Relaxed structures from a DFT study of SiH3Cl adsorbed on a free monolayer of MoS2

They can include metastable forms and reference structures, such as a clean host or a free molecule. Learned potentials proposed many of the starting structures, and made any amorphous part.

A slab (ClH3Mo16S32Si), relaxed in r2SCAN+rVV10 with the first atom held:
53
Lattice="12.6927 0 0 -6.3464 10.9922 0 0 0 20" pbc="T T F"
S 1.587 0.916 5
S 4.76 0.918 4.997
S 7.934 0.917 4.998
S 11.107 0.916 5
S 0.001 3.664 4.999
S 3.174 3.665 4.999
S 6.347 3.665 4.999
S 9.52 3.664 4.999
S -1.586 6.412 4.998
S 1.588 6.412 4.998
S 4.761 6.412 5
S 7.934 6.413 5
S -3.173 9.16 4.999
S 0.001 9.16 4.997
S 3.175 9.16 4.999
S 6.348 9.161 5
Mo 0.001 1.832 6.556
Mo 3.174 1.833 6.554
Mo 6.347 1.832 6.553
Mo 9.521 1.832 6.555
Mo -1.586 4.58 6.554
Mo 1.587 4.581 6.554
Mo 4.76 4.58 6.555
Mo 7.934 4.58 6.555
Mo -3.171 7.328 6.554
Mo 0.001 7.326 6.553
Mo 3.173 7.328 6.554
Mo 6.347 7.329 6.555
Mo -4.758 10.076 6.556
Mo -1.587 10.078 6.552
Mo 1.589 10.077 6.552
Mo 4.761 10.076 6.555
S 1.588 0.917 8.111
S 4.76 0.917 8.108
S 7.933 0.916 8.11
S 11.107 0.916 8.111
S 0.001 3.665 8.11
S 3.174 3.665 8.11
S 6.347 3.664 8.11
S 9.521 3.665 8.11
S -1.586 6.411 8.11
S 1.587 6.412 8.11
S 4.76 6.413 8.11
S 7.935 6.413 8.11
S -3.17 9.161 8.111
S 0 9.16 8.1
S 3.173 9.16 8.11
S 6.347 9.161 8.111
H 1.523 9.948 10.857
H -0.864 10.375 11.014
Cl -0.096 7.608 11.384
Si 0.276 9.622 11.581
H 0.424 9.916 13.022

A slab (ClH3Mo16S32Si), relaxed in r2SCAN+rVV10 with the first atom held:
53
Lattice="12.6927 0 0 -6.3464 10.9922 0 0 0 20" pbc="T T F"
S 1.587 0.916 5
S 4.76 0.915 5.001
S 7.933 0.915 5.002
S 11.106 0.914 5.002
S 0 3.664 5.002
S 3.173 3.663 5.002
S 6.346 3.662 5.001
S 9.521 3.662 5.001
S -1.587 6.41 5.002
S 1.587 6.411 5.003
S 4.76 6.411 5.002
S 7.932 6.41 5
S -3.173 9.158 4.999
S 0.002 9.158 5
S 3.174 9.159 5.002
S 6.346 9.159 5.001
Mo 0 1.831 6.556
Mo 3.173 1.83 6.557
Mo 6.346 1.83 6.557
Mo 9.52 1.831 6.557
Mo -1.587 4.579 6.558
Mo 1.586 4.579 6.558
Mo 4.76 4.579 6.557
Mo 7.933 4.578 6.555
Mo -3.174 7.325 6.556
Mo -0.001 7.327 6.557
Mo 3.174 7.327 6.558
Mo 6.347 7.327 6.557
Mo -4.761 10.076 6.555
Mo -1.585 10.075 6.554
Mo 1.588 10.075 6.557
Mo 4.761 10.075 6.557
S 1.585 0.915 8.111
S 4.76 0.913 8.113
S 7.933 0.915 8.112
S 11.107 0.915 8.112
S -0.001 3.663 8.113
S 3.173 3.662 8.113
S 6.347 3.663 8.112
S 9.519 3.663 8.112
S -1.588 6.412 8.114
S 1.586 6.411 8.113
S 4.761 6.411 8.113
S 7.932 6.408 8.11
S -3.172 9.159 8.103
S 0 9.159 8.111
S 3.174 9.159 8.113
S 6.348 9.159 8.114
H -3.714 10.752 10.938
H -1.636 9.492 10.954
Cl -4.019 7.917 11.424
Si -2.955 9.669 11.599
H -2.791 9.959 13.039

A slab (ClH3Mo16S32Si), relaxed in r2SCAN+rVV10 with the first atom held:
53
Lattice="12.6927 0 0 -6.3464 10.9922 0 0 0 20" pbc="T T F"
S 1.587 0.916 5
S 4.76 0.917 4.998
S 7.933 0.917 4.996
S 11.106 0.917 4.998
S 0 3.663 4.997
S 3.173 3.663 4.997
S 6.347 3.664 4.997
S 9.519 3.664 4.997
S -1.586 6.412 4.996
S 1.587 6.412 4.997
S 4.76 6.412 4.996
S 7.933 6.412 4.997
S -3.173 9.162 4.997
S -0.001 9.16 4.996
S 3.174 9.16 4.996
S 6.347 9.162 4.997
Mo 1.587 10.076 6.55
Mo 0 1.832 6.554
Mo 3.174 1.832 6.554
Mo 6.347 1.832 6.553
Mo 9.519 1.832 6.553
Mo -1.587 4.58 6.551
Mo 1.587 4.58 6.553
Mo 4.76 4.581 6.551
Mo 7.933 4.58 6.554
Mo -3.172 7.329 6.551
Mo 0 7.328 6.552
Mo 3.173 7.328 6.551
Mo 6.346 7.329 6.551
Mo -4.76 10.076 6.554
Mo -1.586 10.077 6.553
Mo 4.759 10.077 6.553
S 1.587 0.916 8.11
S 4.761 0.916 8.11
S 7.933 0.912 8.106
S 11.105 0.916 8.11
S -0.001 3.665 8.108
S 3.174 3.665 8.108
S 6.344 3.664 8.107
S 9.522 3.664 8.107
S -1.587 6.412 8.108
S 1.587 6.413 8.107
S 4.76 6.412 8.107
S 7.933 6.416 8.105
S -3.172 9.16 8.108
S 0.001 9.16 8.107
S 3.172 9.16 8.107
S 6.346 9.16 8.108
H 6.698 5.246 11
H 9.127 5.253 11.012
Cl 7.918 2.65 11.341
Si 7.911 4.686 11.632
H 7.903 4.944 13.088
